Relaxed structures: amorphous SiO2/HfO2 with an oxide layer of 75% Zr and 25% Bi

Each slab has the added oxide between SiO2 below and HfO2 above. Learned potentials melted, quenched and relaxed it. DFT then relaxed only its middle, for up to 12 steps.

A slab (Bi2Hf24O111Si24Zr6), relaxed in r2SCAN:
167
Lattice="10.5 0 0 0 10.5 0 0 0 29" pbc="T T F"
O 9.397 2.346 5.051
O 0.727 4.237 5.084
O 8.346 4.826 5.058
O 1.41 1.772 5.52
Si 9.644 3.925 5.452
O 10.32 10.194 5.541
O 3.377 3.662 5.728
O 6.551 6.678 5.664
Si 10.37 1.303 5.837
Si 1.814 3.294 5.931
O 2.364 9.515 6.045
Si 7.235 5.285 6.174
O 6.019 4.172 6.319
O 4.699 8.564 6.269
Si 0.819 9.331 6.496
O 4.219 6.012 6.589
Si 4.443 4.417 6.712
Si 5.361 7.169 6.656
O 0.429 7.787 6.825
O 9.6 4.135 7.039
Si 3.451 9.07 7.174
O 9.992 1.498 7.418
O 1.483 3.366 7.529
O 7.773 5.666 7.684
O 2.749 7.837 8.011
O 0.869 9.965 7.996
O 4.112 3.984 8.236
Si 0.24 4.218 8.158
Si 1.226 7.245 8.173
O 5.928 7.349 8.184
O 4.053 10.207 8.177
O 0.948 5.666 8.269
Si 10.428 0.563 8.671
Si 7.139 6.556 8.914
O 9.062 10.292 9.081
O 6.4 0.3 9.271
O 9.899 3.842 9.484
O 0.552 7.746 9.521
Si 4.871 10.342 9.576
O 8.158 7.56 9.714
Si 3.827 3.958 9.833
O 0.748 1.2 9.88
Si 7.849 0.322 10
O 6.479 5.644 10.043
O 2.478 3.117 10.236
O 8.348 1.787 10.447
O 3.397 5.452 10.36
O 4.744 8.919 10.376
O 4.229 0.902 10.632
O 5.209 3.531 10.604
Si 9.164 3.158 10.775
Si 1.383 2.185 11.009
Si 0.869 7.929 11.062
Si 6.37 4.548 11.221
Si 8.403 8.269 11.17
O 2.155 8.896 11.159
O 7.745 9.759 11.223
O 7.938 4.023 11.403
O 9.968 8.454 11.63
Si 3.708 8.698 11.6
O 0.028 2.869 11.655
Si 2.923 5.931 11.82
O 1.374 6.547 11.813
Si 3.763 0.917 12.213
O 2.204 1.407 12.169
O 3.919 7.203 12.19
O 7.743 7.397 12.345
O 5.808 5.085 12.617
O 3.904 9.848 12.723
O 2.833 4.886 13.023
O 4.643 1.766 13.235
O 9.677 5.995 13.514
Si 8.379 6.878 13.755
Zr 1.037 5.435 14.178
O 0.123 3.706 14.344
Zr 4.978 5.816 14.329
O 7.036 6.511 14.637
Bi 6.163 1.375 14.661
O 3.136 6.75 14.718
O 8.834 8.102 14.767
O 6.1 9.761 14.845
O 1.376 9.216 15.163
O 4.802 4.159 15.283
Bi 3.334 8.621 15.69
O 0.621 6.619 15.809
Zr 7.025 8.45 15.941
O 1.842 4.463 16.027
O 8.868 1.805 16.068
Zr 10.484 2.93 16.114
Hf 10.385 8.54 16.146
O 4.763 1.502 16.207
O 5.272 7.079 16.245
O 1.737 1.851 16.332
Hf 3.415 3.141 16.323
O 8.653 9.609 16.579
Hf 1.596 5.867 17.539
O 10.082 4.519 17.616
O 3.617 4.844 17.724
O 2.858 7.528 17.676
O 0.397 9.814 17.749
O 6.511 9.922 17.703
Hf 8.522 0.758 17.788
O 7.206 7.412 17.913
O 3.375 10.163 17.943
O 6.976 4.854 17.951
O 10.335 7.276 18.001
O 6.869 1.966 18.052
Zr 5.324 6.064 18.069
O 10.346 1.87 18.157
O 3.44 2.277 18.184
Hf 1.688 0.845 18.304
Hf 5.108 0.819 18.323
Zr 8.686 5.982 18.436
O 1.564 4.659 19.274
O 8.667 9.853 19.396
Hf 6.906 3.403 19.52
Hf 10.338 3.374 19.533
Hf 3.282 8.709 19.478
Hf 10.49 8.712 19.53
Hf 6.904 8.794 19.468
Hf 3.393 3.702 19.605
O 5.175 4.651 19.721
O 5.101 7.353 19.666
O 5.128 9.876 19.805
O 8.691 4.639 19.875
O 1.663 9.966 19.866
O 5.174 2.121 19.982
O 8.61 2.138 19.965
O 1.635 2.181 19.971
O 1.649 7.425 20.001
O 8.656 7.358 20.011
O 3.392 3.274 21.621
O 6.892 3.275 21.622
O 10.386 3.278 21.623
O 3.391 8.525 21.633
O 6.892 8.527 21.635
O 10.384 8.529 21.636
O 3.393 0.747 21.819
O 6.894 0.747 21.822
O 10.393 0.749 21.822
O 3.394 6 21.825
O 6.895 6.001 21.827
O 10.394 6.002 21.829
Hf 1.643 1.863 22.105
Hf 5.145 1.862 22.105
Hf 8.643 1.865 22.107
Hf 1.643 7.115 22.119
Hf 5.145 7.114 22.118
Hf 8.643 7.118 22.122
Hf 3.394 4.525 23.207
Hf 6.895 4.524 23.21
Hf 10.394 4.526 23.211
Hf 3.393 9.781 23.214
Hf 6.893 9.78 23.216
Hf 10.392 9.782 23.217
O 1.644 0.428 23.636
O 5.142 0.427 23.636
O 8.643 0.429 23.639
O 1.642 3.232 23.575
O 5.143 3.231 23.577
O 8.642 3.232 23.582
O 1.647 5.673 23.641
O 5.144 5.671 23.64
O 8.645 5.673 23.642
O 1.64 8.486 23.589
O 5.142 8.485 23.59
O 8.64 8.486 23.597

A slab (Bi2Hf24O111Si24Zr6), relaxed in r2SCAN:
167
Lattice="10.5 0 0 0 10.5 0 0 0 30" pbc="T T F"
O 9.19 0.723 5.52
O 6.332 1.3 5.499
O 3.861 0.31 5.663
O 1.359 10.039 5.746
O 3.289 8.157 5.926
O 3.444 5.372 6.079
Si 7.74 1.018 6.274
Si 2.856 9.693 6.309
Si 10.483 0.13 6.391
Si 4.929 1.329 6.353
O 4.402 2.863 6.433
Si 3.821 6.833 6.705
O 5.456 6.79 6.723
Si 3.469 4.04 7.029
O 7.414 4.981 6.992
O 1.947 3.514 7.078
O 8.003 7.577 7.088
O 7.447 10.14 7.055
O 9.841 3.925 7.226
O 0.426 1.409 7.261
O 7.867 2.301 7.26
O 9.927 9.384 7.264
Si 6.879 6.454 7.417
Si 0.567 2.962 7.653
Si 8.284 3.799 7.688
Si 8.409 9.022 7.694
O 5.157 0.792 7.887
O 3.045 9.826 7.939
O 3.082 6.84 8.184
O 3.98 4.497 8.534
O 5.314 8.679 8.707
Si 4.472 10.071 8.712
O 6.716 6.516 9.036
O 0.556 2.949 9.271
O 8.104 3.951 9.28
Si 3.388 5.77 9.341
O 8.279 9.181 9.285
Si 5.664 7.502 9.805
O 2.94 2.44 10.035
O 2.096 5.104 10.016
O 4.121 0.008 10.21
Si 1.733 3.519 10.242
O 4.412 6.597 10.31
O 8.674 6.48 10.536
Si 8.203 8.088 10.588
Si 8.21 4.867 10.688
Si 3.293 1.163 10.976
O 6.592 8.089 10.994
O 6.746 4.698 11.438
O 1.925 0.518 11.592
O 9.294 4.19 11.713
O 9.025 8.852 11.732
O 1.359 3.558 11.796
O 4.265 1.701 12.137
O 10.226 1.796 12.531
Si 10.434 3.418 12.578
Si 0.981 0.827 12.885
Si 6.119 4.995 12.915
O 4.474 5.237 12.924
Si 9.596 8.856 13.243
O 0.25 9.995 13.444
O 6.891 6.234 13.524
O 10.341 7.447 13.48
Zr 4.012 2.302 13.948
O 6.095 3.549 13.868
O 2.138 6.307 13.891
O 2.037 1.47 14.001
O 0.267 3.792 14.098
Si 3.45 5.453 14.195
O 8.389 9.091 14.321
Si 0.917 7.094 14.646
O 3.005 3.966 14.655
Bi 6.569 8.028 14.712
O 8.326 4.268 14.958
O 4.976 1.119 15.064
Si 7.163 3.176 15.141
O 7.74 1.692 15.219
O 1.55 8.399 15.315
O 4.303 6.115 15.435
Zr 1.172 2.919 15.681
O 0.106 6.268 15.774
O 0.201 1.213 15.93
O 7.167 6.502 16.223
Zr 9.01 5.337 16.425
Hf 1.068 10.001 16.372
O 6.34 3.725 16.511
Zr 8.103 0.172 16.599
O 6.77 9.209 16.648
O 3.07 10.124 16.749
O 3.033 2.491 16.818
O 10.283 3.746 16.884
Hf 5.491 5.635 16.904
O 9.76 9.277 16.868
Zr 4.51 0.945 17.003
O 6.568 1.263 17.517
O 8.316 4.684 18.345
O 4.743 4.523 18.431
O 5.279 7.031 18.393
O 1.158 9.883 18.479
Bi 3.036 8.57 18.645
O 4.974 9.871 18.586
O 8.518 2.124 18.726
Hf 6.662 3.042 18.701
O 1.439 4.595 18.706
O 1.044 7.283 18.689
O 8.332 7.36 18.686
O 8.251 9.964 18.665
O 4.699 2.042 18.836
O 1.281 2.066 18.779
Hf 6.641 8.662 18.913
Hf 2.999 3.3 19.012
Zr 10.166 3.396 18.972
Hf 10.001 8.613 18.954
Hf 1.294 0.679 20.231
O 6.593 4.717 20.209
Hf 4.882 5.862 20.202
Hf 1.346 5.985 20.196
Hf 8.283 5.96 20.178
Hf 4.853 0.596 20.294
Hf 8.348 0.738 20.27
O 3.044 10.05 20.279
O 10.02 4.838 20.378
O 10.06 10.032 20.444
O 3.183 4.751 20.462
O 6.594 9.985 20.519
O 6.602 2.037 20.567
O 3.143 7.257 20.57
O 6.543 7.307 20.632
O 3.019 2.05 20.696
O 10.08 2.068 20.709
O 10.004 7.334 20.697
O 1.323 0.913 22.333
O 4.819 0.913 22.335
O 8.322 0.913 22.334
O 1.323 6.164 22.337
O 4.82 6.163 22.338
O 8.319 6.165 22.338
O 1.32 3.434 22.526
O 4.821 3.435 22.531
O 8.321 3.435 22.529
O 1.32 8.684 22.529
O 4.823 8.687 22.527
O 8.319 8.685 22.532
Hf 3.07 2.317 22.819
Hf 6.57 2.318 22.819
Hf 10.07 2.317 22.818
Hf 3.071 7.567 22.822
Hf 6.569 7.566 22.824
Hf 10.07 7.567 22.823
Hf 1.321 4.9 23.916
Hf 4.82 4.901 23.919
Hf 8.321 4.901 23.917
Hf 1.321 10.152 23.915
Hf 4.822 10.152 23.916
Hf 8.321 10.15 23.917
O 3.069 0.941 24.291
O 6.571 0.935 24.286
O 10.07 0.937 24.287
O 3.068 3.749 24.345
O 6.572 3.746 24.348
O 10.071 3.748 24.346
O 3.07 6.191 24.294
O 6.567 6.186 24.294
O 10.071 6.188 24.291
O 3.072 9.001 24.344
O 10.071 8.997 24.349
O 6.57 8.995 24.353

A slab (Bi2Hf24O111Si24Zr6), relaxed in r2SCAN:
167
Lattice="10.5 0 0 0 10.5 0 0 0 29" pbc="T T F"
O 3.067 4.83 5.09
O 5.625 4.54 5.21
O 4.667 7.1 5.158
O 2.52 8.545 5.285
O 5.421 1.825 5.47
O 1.335 2.779 5.499
O 0.708 10.421 5.542
Si 4.436 5.567 5.604
O 0.04 7.7 5.62
O 4.965 9.688 5.602
O 9.241 5.176 5.73
Si 4.02 8.399 5.894
O 3.071 0.876 5.991
O 7.597 3.036 5.969
Si 1.106 8.886 6.002
Si 1.522 1.25 6.105
Si 5.995 3.208 6.074
Si 2.011 4.146 6.132
Si 4.64 0.647 6.236
Si 10.241 6.297 6.397
O 1.077 5.396 6.586
Si 8.636 4.002 6.699
O 4.352 5.691 7.224
O 9.753 3.099 7.441
O 2.792 3.655 7.485
O 3.855 8.33 7.524
O 1.115 1.322 7.65
O 5.402 3.393 7.599
O 1.316 8.785 7.629
O 5.012 0.699 7.82
O 9.558 6.74 7.817
O 7.817 4.798 7.856
Si 4.153 4.334 8.084
Si 10.461 2.067 8.458
Si 2.661 8.774 8.546
Si 8.626 5.834 8.785
O 3.075 10.128 9.242
Si 4.269 0.696 9.29
O 9.523 1.122 9.349
O 7.559 6.89 9.358
O 0.878 2.982 9.502
O 4.201 4.701 9.643
O 3.415 2 9.779
O 2.354 7.761 9.76
O 9.287 5.022 10.013
O 5.334 0.308 10.45
Si 1.958 2.282 10.501
Si 9.955 1.041 10.941
Si 7.094 7.11 10.869
O 1.101 0.985 11.021
O 6.695 8.637 11.021
Si 4.484 5.302 11.125
O 5.862 6.136 11.183
O 0.606 6.39 11.152
Si 2.007 7.188 11.22
Si 9.705 5.685 11.426
O 9.427 10.129 11.528
O 3.238 6.212 11.592
O 9.319 2.304 11.727
Si 5.942 9.913 11.653
O 2.247 3.199 11.797
O 8.436 6.743 11.789
O 4.634 4.146 12.237
O 1.839 8.253 12.427
O 7.095 0.245 12.47
O 9.626 4.831 12.779
O 4.944 9.442 12.818
Si 3.399 3.336 12.945
Si 8.578 10.136 12.917
O 4.028 1.935 13.414
Zr 8.913 2.984 13.59
O 8.763 8.74 13.671
O 9.225 0.819 13.848
O 6.63 6.927 14.044
Si 1.673 7.959 14.028
O 2.767 4.213 14.161
O 0.587 6.721 14.208
Zr 8.573 6.737 14.183
O 7.041 2.548 14.365
Zr 5.368 1.024 14.584
O 3.189 7.694 14.635
Zr 5.191 8.299 14.553
O 0.016 2.793 14.801
O 1.217 9.385 14.762
O 8.453 4.768 15.034
O 6.651 9.892 14.952
Zr 0.186 0.632 15.322
Bi 1.097 4.745 15.256
O 4.165 10.016 15.364
Bi 6.517 4.08 15.843
O 8.739 7.448 16.139
O 1.902 1.236 16.168
O 5.178 2.063 16.218
O 5.878 7.921 16.521
Zr 2.658 9.311 16.503
Hf 7.698 9.292 16.523
O 9.326 10.431 16.48
O 1.637 7.517 16.716
O 6.989 3.156 17.71
O 6.84 0.175 17.865
O 1.252 10.064 17.882
O 3.886 0.277 18.034
O 0.203 5.445 17.973
O 7.171 5.749 17.998
Hf 2.156 1.504 18.137
O 3.861 5.751 18.147
Hf 9.058 6.697 18.055
O 3.648 8.231 18.06
Hf 5.487 1.765 18.248
Hf 5.487 7.043 18.297
O 3.631 2.871 18.41
Hf 1.934 6.924 18.539
O 7.835 8.33 18.452
O 0.848 2.783 18.709
O 10.459 7.846 18.936
Hf 7.289 4.282 19.551
Hf 0.037 4.251 19.665
Hf 3.956 4.416 19.664
O 5.56 8.444 19.744
Hf 0.434 9.61 19.671
Hf 3.808 9.558 19.673
Hf 7.209 9.798 19.662
O 5.624 3.146 19.842
O 8.889 3.195 19.794
O 8.941 5.76 20.012
O 2.138 8.351 20.031
O 2.094 0.497 20.099
O 5.515 0.49 20.103
O 2.029 5.351 20.054
O 5.554 5.705 20.095
O 9.096 10.493 20.055
O 0.297 4.495 21.773
O 3.794 4.493 21.774
O 7.294 4.494 21.773
O 0.296 9.745 21.771
O 3.794 9.743 21.772
O 7.296 9.744 21.77
O 0.297 1.771 21.966
O 3.796 1.771 21.967
O 7.295 1.77 21.965
O 0.297 7.021 21.967
O 3.796 7.019 21.97
O 7.297 7.02 21.965
Hf 2.046 0.658 22.256
Hf 5.545 0.657 22.255
Hf 9.046 0.658 22.255
Hf 2.045 5.907 22.258
Hf 5.546 5.907 22.258
Hf 9.046 5.907 22.257
Hf 0.297 3.243 23.356
Hf 3.796 3.242 23.357
Hf 7.296 3.242 23.356
Hf 0.296 8.494 23.356
Hf 3.797 8.493 23.357
Hf 7.297 8.493 23.354
O 2.043 4.537 23.733
O 5.545 4.538 23.732
O 9.046 4.536 23.729
O 2.044 9.788 23.73
O 5.547 9.788 23.729
O 9.044 9.787 23.727
O 2.047 2.095 23.78
O 5.546 2.097 23.78
O 9.045 2.095 23.779
O 2.046 7.346 23.782
O 5.547 7.348 23.78
O 9.046 7.346 23.781

A slab (Bi2Hf24O111Si24Zr6), relaxed in r2SCAN:
167
Lattice="10.5 0 0 0 10.5 0 0 0 29" pbc="T T F"
O 4.816 9.271 5.032
O 5.303 1.534 5.158
O 7.318 10.379 5.243
O 2.946 6.941 5.255
O 1.127 8.597 5.346
O 5.71 4.229 5.459
Si 5.718 0.02 5.605
O 1.994 0.681 5.675
O 5.503 6.865 5.739
Si 4.252 7.87 5.747
O 0.053 6.23 5.822
Si 1.434 7.113 5.941
O 9.991 10.393 5.949
Si 5.011 2.874 6.04
O 3.381 3.003 6.006
O 7.854 5.862 5.957
O 0.699 2.908 6.115
O 8.59 2.023 6.232
Si 6.28 5.552 6.246
Si 1.025 9.971 6.174
Si 8.499 0.38 6.255
Si 2.096 2.129 6.431
Si 9.253 5.872 6.79
Si 9.8 2.844 6.962
O 5.594 0.103 7.228
O 3.852 8.416 7.214
O 9.397 4.352 7.328
O 5.571 2.79 7.584
O 1.685 7.072 7.56
O 1.512 9.627 7.704
O 8.112 10.235 7.698
O 6.005 5.307 7.847
O 2.183 1.842 8.036
O 9.069 6.907 8.053
Si 2.499 8.381 8.096
O 10.091 1.973 8.299
Si 6.66 10.375 8.41
Si 5.738 3.947 8.723
O 6.335 8.911 9.03
Si 1.001 1.957 9.125
O 6.451 0.921 9.586
O 4.402 4.179 9.552
Si 9.185 7.171 9.636
O 2.903 8.275 9.646
O 6.894 3.428 9.796
O 1.097 0.635 10.048
O 1.057 3.272 10.105
O 7.722 7.157 10.318
O 10.476 7.419 10.389
Si 6.487 8.228 10.463
Si 6.497 2.095 10.709
Si 3.458 7.408 10.889
O 5.119 7.508 10.933
O 3.076 5.888 11.067
O 9.373 10.21 11.143
Si 0.287 0.437 11.419
O 5.154 2.439 11.506
Zr 3.94 4.091 11.501
O 6.894 9.329 11.583
Si 0.846 3.27 11.742
O 7.537 1.46 11.812
Si 8.015 10.421 12.021
O 0.013 1.905 12.051
O 2.957 8.131 12.27
O 2.343 3.19 12.37
O 0.092 4.567 12.367
O 1.192 10.121 12.474
Si 2.148 9.099 13.24
O 4.701 4.827 13.27
O 8.41 10.044 13.544
Si 10.261 4.769 13.961
Bi 5.096 6.725 13.973
O 3.341 9.76 14.131
O 8.91 5.65 14.216
O 1.067 8.365 14.266
O 10.165 3.281 14.55
O 0.916 5.565 14.82
Zr 9.788 9.575 14.851
O 0.21 0.731 15.047
Bi 3.297 3.27 15.057
O 3.502 6.672 15.333
O 7.354 1.858 15.488
O 6.334 6.141 15.556
O 3.849 1.237 15.734
Si 3.6 10.101 15.706
Zr 1.702 7.087 15.803
Hf 9.383 2.057 15.877
Zr 8.173 5.98 16.008
O 9.178 7.869 16.296
O 5.093 9.765 16.345
O 5.064 3.377 16.438
O 2.363 9.291 16.424
O 8.781 10.423 16.377
Zr 5.927 1.428 16.587
O 8.719 4.087 16.605
O 2.046 3.448 16.673
O 1.06 7.265 17.774
O 9.859 2.112 17.885
Hf 8.68 9.16 17.896
O 6.891 0.148 18.103
O 6.964 8.045 18.134
Hf 5.377 4.297 18.213
O 3.631 5.364 18.179
O 7.218 5.372 18.19
O 3.725 7.984 18.297
O 3.561 0.041 18.365
O 0.096 9.951 18.361
O 6.745 2.706 18.452
Hf 2.089 3.984 18.524
O 0.163 4.801 18.522
Hf 1.958 9.1 18.506
Zr 5.304 9.199 18.547
Hf 8.828 3.88 18.625
O 4.044 2.96 19.049
O 9.102 7.64 19.406
Hf 10.458 1.095 19.622
O 1.601 2.342 19.585
Hf 0.264 6.507 19.681
Hf 7.217 1.237 19.825
Hf 3.676 6.643 19.816
Hf 7.209 6.7 19.755
Hf 3.389 1.283 19.854
O 8.857 2.446 20.117
O 1.872 7.766 20.095
O 5.438 7.83 20.126
O 8.708 10.379 20.096
O 5.352 0.227 20.217
O 5.429 5.249 20.155
O 1.792 10.445 20.246
O 2.005 5.229 20.258
O 8.795 5.253 20.259
O 0.106 1.137 21.895
O 3.606 1.142 21.889
O 7.102 1.138 21.89
O 0.103 6.387 21.899
O 3.608 6.391 21.897
O 7.104 6.388 21.899
O 0.107 3.86 22.09
O 3.601 3.865 22.091
O 7.102 3.864 22.091
O 0.103 9.112 22.086
O 3.602 9.116 22.094
O 7.104 9.11 22.089
Hf 1.853 4.976 22.384
Hf 5.352 4.978 22.384
Hf 8.855 4.977 22.382
Hf 1.852 10.228 22.376
Hf 5.355 10.225 22.377
Hf 8.853 10.226 22.376
Hf 0.104 2.391 23.477
Hf 3.603 2.389 23.476
Hf 7.101 2.39 23.474
Hf 0.104 7.644 23.478
Hf 3.603 7.641 23.481
Hf 7.104 7.639 23.481
O 1.861 1.095 23.849
O 5.355 1.095 23.848
O 8.846 1.099 23.846
O 1.851 3.535 23.909
O 5.349 3.535 23.905
O 8.855 3.537 23.902
O 1.86 6.348 23.853
O 5.354 6.345 23.859
O 8.855 6.347 23.855
O 1.849 8.789 23.903
O 5.355 8.785 23.902
O 8.854 8.789 23.902

A slab (Bi2Hf24O111Si24Zr6), relaxed in r2SCAN:
167
Lattice="10.5 0 0 0 10.5 0 0 0 29" pbc="T T F"
O 3.835 1.949 5.145
O 5.42 7.312 5.144
O 4.566 9.791 5.227
O 7.179 9.641 5.305
O 4.214 4.76 5.392
O 2.009 0.063 5.579
O 0.617 8.298 5.636
O 9.753 10.49 5.637
O 2.869 7.014 5.683
Si 5.799 8.831 5.71
Si 3.579 0.453 5.788
O 0.619 5.64 5.771
Si 4.319 6.324 5.887
O 7.817 1.751 5.994
Si 3.627 3.347 5.991
Si 8.202 0.136 6.117
Si 0.658 9.84 6.133
O 2.006 3.444 6.169
Si 1.352 7.005 6.231
O 9.778 3.491 6.279
Si 0.667 4.243 6.601
Si 8.435 2.931 6.979
O 5.976 8.555 7.303
O 3.978 0.544 7.366
O 4.425 3.103 7.387
O 7.401 4.099 7.502
O 4.625 6.351 7.49
O 0.725 9.852 7.742
O 8.092 10.269 7.712
O 1.272 7.04 7.865
Si 4.677 1.736 8.225
O 0.771 4.534 8.2
O 8.822 2.155 8.346
Si 5.634 7.336 8.316
O 6.238 1.427 8.549
Si 7.788 0.97 8.76
O 6.863 6.361 8.766
Si 7.195 4.8 8.956
Si 1.287 5.874 9
Si 1.005 10.135 9.32
O 4.713 7.856 9.538
O 0.331 1.086 9.594
O 3.993 1.902 9.685
O 2.771 5.923 9.655
O 2.575 10.296 9.685
O 6.004 4.068 9.783
O 8.545 4.728 9.834
O 8.041 0.338 10.206
O 0.238 6.042 10.23
Si 3.687 6.995 10.472
O 0.516 9.109 10.531
Si 3.215 0.912 10.693
O 0.181 3.501 10.782
Si 9.797 4.851 10.821
Si 0.451 1.938 10.963
O 7.398 2.562 11.322
Si 6.207 3.652 11.349
O 2.747 7.964 11.338
O 1.984 1.719 11.472
O 4.651 6.225 11.487
Si 8.154 1.165 11.576
O 4.116 0.235 11.836
O 9.761 1.374 11.949
Si 1.343 8.584 11.864
O 6.807 4.996 12.078
O 4.915 3.221 12.198
O 9.45 5.123 12.398
Si 5.798 6.163 12.599
O 0.559 7.46 12.737
O 7.572 0.389 12.832
O 6.557 7.535 12.949
O 2.462 4.915 12.978
O 1.758 9.695 13.014
Zr 3.698 10.295 13.737
Zr 3.839 3.7 13.832
Si 8.861 4.524 13.835
O 8.487 2.971 13.867
O 5.047 5.542 13.929
Zr 1.181 5.971 13.897
O 3.808 1.716 14.393
Hf 8.551 1.044 14.469
O 4.379 8.402 14.492
Zr 6.688 8.785 14.495
O 5.635 0.017 14.622
O 7.765 5.397 14.623
O 10.309 4.669 14.664
O 8.531 9.484 14.81
O 10.493 1.217 15.093
Bi 0.59 9.435 15.273
O 2.284 3.805 15.403
O 1.82 7.261 15.368
O 5.122 3.622 15.663
Hf 6.099 5.448 15.729
O 2.698 10.032 15.734
Hf 0.404 3.008 15.977
O 7.44 1.221 16.051
Zr 5.254 1.496 16.062
O 6.487 7.503 16.11
Zr 3.51 7.953 16.211
O 4.168 6.003 16.639
O 9.228 3.436 16.782
Hf 3.179 4.292 17.234
O 3.701 1.891 17.294
O 0.836 9.6 17.433
O 5.604 10.231 17.447
O 7.08 5.308 17.504
O 1.158 2.093 17.631
O 1.421 5.08 17.637
O 8.293 9.139 17.698
O 6.287 2.301 17.842
Hf 2.459 0.359 17.996
Hf 7.487 0.414 17.97
Hf 7.526 7.309 17.993
O 3.478 8.885 18.091
Hf 7.89 3.618 18.331
O 9.324 6.79 18.668
O 8.858 1.62 18.794
O 3.966 3.946 18.989
Hf 0.403 5.574 19.327
Bi 10.31 8.939 19.252
Hf 0.155 2.317 19.446
O 9.453 4.096 19.438
Hf 5.024 9.443 19.359
O 3.846 0.597 19.542
Hf 5.019 2.413 19.451
O 6.349 7.803 19.451
O 1.184 0.478 19.724
O 6.527 0.338 19.809
O 1.229 7.392 19.82
O 6.63 3.66 19.918
O 1.378 3.847 19.951
O 0.094 2.161 21.522
O 5.34 2.177 21.521
O 0.098 5.664 21.524
O 5.343 5.667 21.521
O 0.091 9.17 21.517
O 5.342 9.165 21.514
O 2.619 2.171 21.721
O 7.868 2.171 21.716
O 2.621 5.668 21.717
O 7.873 5.665 21.71
O 2.619 9.17 21.709
O 7.865 9.166 21.72
Hf 1.503 0.419 22.003
Hf 6.756 0.419 22.003
Hf 1.506 3.919 22.008
Hf 6.752 3.919 22.006
Hf 1.506 7.419 22.001
Hf 6.755 7.414 22.002
Hf 4.089 2.17 23.107
Hf 9.34 2.166 23.105
Hf 4.091 5.669 23.107
Hf 9.339 5.665 23.104
Hf 4.089 9.168 23.097
Hf 9.342 9.166 23.102
O 0.133 0.414 23.476
O 2.942 0.417 23.528
O 5.382 0.42 23.469
O 8.193 0.419 23.53
O 0.132 3.914 23.478
O 2.942 3.922 23.538
O 5.383 3.922 23.481
O 8.191 3.919 23.532
O 0.133 7.421 23.471
O 2.942 7.423 23.528
O 5.383 7.419 23.474
O 8.193 7.412 23.53
